Relaxed structures: P-6m2 ZrTe(10-10) on P21/c As2S3(010)

10 cells of ZrTe(10-10) on 3 of As2S3(010), with [1-211] along [101]; the film is strained by +4.5% and −4.4% in the plane and −0.4% along its normal. The learned potential PET-MAD placed the film on the substrate, for up to three pairs of terminations. DFT then relaxed up to 6 Å on each side of the interface, with the rest of the substrate held and the rest of the film rigid, and the same atoms of each slab alone.

The interface (48 As, 72 S, 40 Te and 40 Zr atoms), relaxed in r2SCAN+rVV10:
200
Lattice="-0.0884 11.4716 0 -12.7733 0 0 0 0 44.8" pbc="T T F"
S -12.615 4.653 6.947
S -8.357 4.653 6.947
S -4.099 4.653 6.947
S -12.666 9.723 6.852
S -8.408 9.723 6.852
S -4.15 9.723 6.852
As -11.175 11.314 7.529
As -6.918 11.314 7.529
As -2.66 11.314 7.529
As -11.111 3.079 7.629
As -6.853 3.079 7.629
As -2.595 3.079 7.629
S -10.304 7.175 7.852
S -6.046 7.175 7.852
S -1.788 7.175 7.852
S -12.395 1.438 8.574
S -8.138 1.438 8.574
S -3.88 1.438 8.574
As -9.024 8.818 8.83
As -4.766 8.818 8.83
As -0.508 8.818 8.83
As -9.003 5.612 8.889
As -4.746 5.612 8.889
As -0.488 5.612 8.889
S -10.543 10.385 9.477
S -6.286 10.385 9.477
S -2.028 10.385 9.477
S -10.49 4.006 9.603
S -6.232 4.006 9.603
S -1.974 4.006 9.603
S -10.749 7.484 11.66
S -6.491 7.484 11.66
S -2.233 7.484 11.66
S -10.694 1.14 11.84
S -6.436 1.14 11.84
S -2.178 1.14 11.84
As -12.223 5.888 12.39
As -7.965 5.888 12.39
As -3.707 5.888 12.39
As -12.203 2.692 12.514
As -7.945 2.692 12.514
As -3.688 2.692 12.514
S -8.847 10.07 12.657
S -4.589 10.07 12.657
S -0.331 10.07 12.657
S -10.932 4.334 13.493
S -6.674 4.334 13.493
S -2.416 4.334 13.493
As -10.119 8.428 13.636
As -5.861 8.428 13.636
As -1.603 8.428 13.636
As -10.05 0.152 13.76
As -5.792 0.152 13.76
As -1.534 0.152 13.76
S -8.609 6.875 14.31
S -4.351 6.875 14.31
S -0.093 6.875 14.31
S -8.576 1.748 14.49
S -4.318 1.748 14.49
S -0.06 1.748 14.49
S -12.802 9.724 16.465
S -8.544 9.724 16.465
S -4.286 9.724 16.465
S -12.768 4.596 16.644
S -8.511 4.596 16.644
S -4.253 4.596 16.644
As -11.328 11.32 17.195
As -7.07 11.32 17.195
As -2.812 11.32 17.195
As -11.259 3.043 17.318
As -7.001 3.043 17.318
As -2.743 3.043 17.318
S -10.446 7.137 17.462
S -6.188 7.137 17.462
S -1.93 7.137 17.462
S -12.53 1.402 18.297
S -8.273 1.402 18.297
S -4.015 1.402 18.297
As -9.174 8.779 18.441
As -4.916 8.779 18.441
As -0.658 8.779 18.441
As -9.154 5.584 18.565
As -4.897 5.584 18.565
As -0.639 5.584 18.565
S -10.684 10.332 19.115
S -6.426 10.332 19.115
S -2.168 10.332 19.115
S -10.628 3.988 19.295
S -6.371 3.988 19.295
S -2.113 3.988 19.295
S -10.985 7.556 21.422
S -6.694 7.554 21.411
S -2.411 7.571 21.424
S -6.734 1.047 21.507
S -10.965 1.056 21.515
S -2.401 1.05 21.537
As -3.903 2.674 22.014
As -12.44 5.906 22.05
As -8.16 5.904 22.014
As -3.891 5.929 22.022
As -12.435 2.687 22.066
As -8.203 2.668 22.091
S -9.075 10.053 22.509
S -4.806 10.071 22.508
S -0.538 10.08 22.577
S -11.135 4.317 23.045
S -2.631 4.308 23.027
S -6.892 4.303 23.051
As -10.332 8.379 23.441
As -6.065 8.395 23.433
As -10.313 0.195 23.509
As -6.044 0.218 23.498
As -1.812 8.394 23.466
As -1.766 0.242 23.558
S -4.595 1.883 24.028
S -8.826 6.753 24.003
S -4.555 6.78 24.012
S -0.307 6.768 24.048
S -8.847 1.821 24.107
S -0.29 1.888 24.103
Te -4.83 9.59 27.136
Te -8.677 10.738 27.142
Te -12.42 0.396 27.208
Te -3.457 1.551 27.25
Te -7.288 2.708 27.199
Te -11.164 3.848 27.151
Te -2.254 4.996 27.154
Te -6.12 6.146 27.193
Te -9.948 7.299 27.214
Te -0.997 8.446 27.177
Zr -6.033 0.405 28.449
Zr -9.874 1.562 28.442
Zr -0.939 2.715 28.45
Zr -12.474 6.131 28.438
Zr -3.543 7.287 28.434
Zr -7.383 8.448 28.443
Zr -4.779 3.861 28.458
Zr -8.631 4.988 28.451
Zr -11.22 9.589 28.463
Zr -2.284 10.727 28.466
Te -7.956 0.983 30.558
Te -11.796 2.132 30.56
Te -2.861 3.28 30.568
Te -6.707 4.426 30.566
Te -10.551 5.571 30.559
Te -1.618 6.719 30.552
Te -5.458 7.869 30.553
Te -9.296 9.016 30.564
Te -0.364 10.159 30.572
Te -4.206 11.305 30.568
Zr -1.569 0.984 31.674
Zr -5.411 2.131 31.672
Zr -9.252 3.278 31.668
Zr -0.319 4.427 31.669
Zr -4.161 5.576 31.669
Zr -8.002 6.721 31.67
Zr -11.844 7.864 31.672
Zr -2.912 9.009 31.67
Zr -6.751 10.161 31.669
Zr -10.59 11.311 31.671
Te -12.423 0.411 33.825
Te -3.491 1.558 33.825
Te -7.332 2.706 33.825
Te -11.172 3.853 33.825
Te -2.24 5 33.825
Te -6.081 6.147 33.825
Te -9.922 7.294 33.825
Te -0.989 8.441 33.825
Te -4.83 9.589 33.825
Te -8.671 10.736 33.825
Zr -6.037 0.412 34.967
Zr -9.877 1.559 34.967
Zr -0.945 2.706 34.967
Zr -4.786 3.853 34.967
Zr -8.627 5 34.967
Zr -12.468 6.147 34.967
Zr -3.535 7.295 34.967
Zr -7.376 8.442 34.967
Zr -11.217 9.589 34.967
Zr -2.284 10.736 34.967
Te -7.953 0.999 37.136
Te -11.794 2.146 37.136
Te -2.861 3.293 37.136
Te -6.702 4.44 37.136
Te -10.543 5.588 37.136
Te -1.61 6.735 37.136
Te -5.451 7.882 37.136
Te -9.292 9.029 37.136
Te -0.36 10.176 37.136
Te -4.201 11.323 37.136
Zr -1.567 1 37.925
Zr -5.408 2.147 37.925
Zr -9.249 3.294 37.925
Zr -0.316 4.441 37.925
Zr -4.157 5.588 37.925
Zr -7.998 6.735 37.925
Zr -11.839 7.883 37.925
Zr -2.906 9.03 37.925
Zr -6.747 10.177 37.925
Zr -10.588 11.324 37.925

The strained slab of P-6m2 ZrTe(10-10) alone (40 Te and 40 Zr atoms), relaxed in r2SCAN+rVV10:
80
Lattice="-0.0884 11.4716 0 -12.7733 0 0 0 0 24" pbc="T T F"
Te -12.423 0.41 6.645
Te -3.491 1.557 6.645
Te -7.332 2.704 6.645
Te -11.172 3.851 6.645
Te -2.24 4.998 6.645
Te -6.081 6.145 6.645
Te -9.922 7.293 6.645
Te -0.989 8.44 6.645
Te -4.83 9.587 6.645
Te -8.671 10.734 6.645
Zr -6.037 0.409 7.916
Zr -9.878 1.557 7.916
Zr -0.945 2.704 7.916
Zr -4.786 3.851 7.916
Zr -8.627 4.998 7.916
Zr -12.468 6.145 7.916
Zr -3.535 7.293 7.916
Zr -7.376 8.44 7.916
Zr -11.217 9.587 7.916
Zr -2.284 10.734 7.916
Te -7.957 0.984 10.028
Te -11.798 2.131 10.028
Te -2.866 3.278 10.028
Te -6.706 4.425 10.028
Te -10.547 5.572 10.028
Te -1.615 6.72 10.028
Te -5.456 7.867 10.028
Te -9.296 9.014 10.028
Te -0.364 10.161 10.028
Te -4.205 11.308 10.028
Zr -1.57 0.984 11.135
Zr -5.411 2.131 11.135
Zr -9.252 3.278 11.135
Zr -0.32 4.425 11.135
Zr -4.16 5.572 11.135
Zr -8.001 6.72 11.135
Zr -11.842 7.867 11.135
Zr -2.91 9.014 11.135
Zr -6.75 10.161 11.135
Zr -10.591 11.308 11.135
Te -12.423 0.411 13.291
Te -3.491 1.559 13.291
Te -7.331 2.706 13.291
Te -11.172 3.853 13.291
Te -2.24 5 13.291
Te -6.081 6.147 13.291
Te -9.921 7.295 13.291
Te -0.989 8.442 13.291
Te -4.83 9.589 13.291
Te -8.671 10.736 13.291
Zr -6.037 0.412 14.433
Zr -9.877 1.559 14.433
Zr -0.945 2.706 14.433
Zr -4.786 3.853 14.433
Zr -8.627 5 14.433
Zr -12.467 6.148 14.433
Zr -3.535 7.295 14.433
Zr -7.376 8.442 14.433
Zr -11.217 9.589 14.433
Zr -2.284 10.736 14.433
Te -7.953 0.999 16.603
Te -11.794 2.146 16.603
Te -2.861 3.293 16.603
Te -6.702 4.441 16.603
Te -10.543 5.588 16.603
Te -1.61 6.735 16.603
Te -5.451 7.882 16.603
Te -9.292 9.029 16.603
Te -0.359 10.176 16.603
Te -4.2 11.323 16.603
Zr -1.567 1 17.391
Zr -5.408 2.147 17.391
Zr -9.249 3.294 17.391
Zr -0.316 4.441 17.391
Zr -4.157 5.588 17.391
Zr -7.998 6.736 17.391
Zr -11.839 7.883 17.391
Zr -2.906 9.03 17.391
Zr -6.747 10.177 17.391
Zr -10.588 11.324 17.391
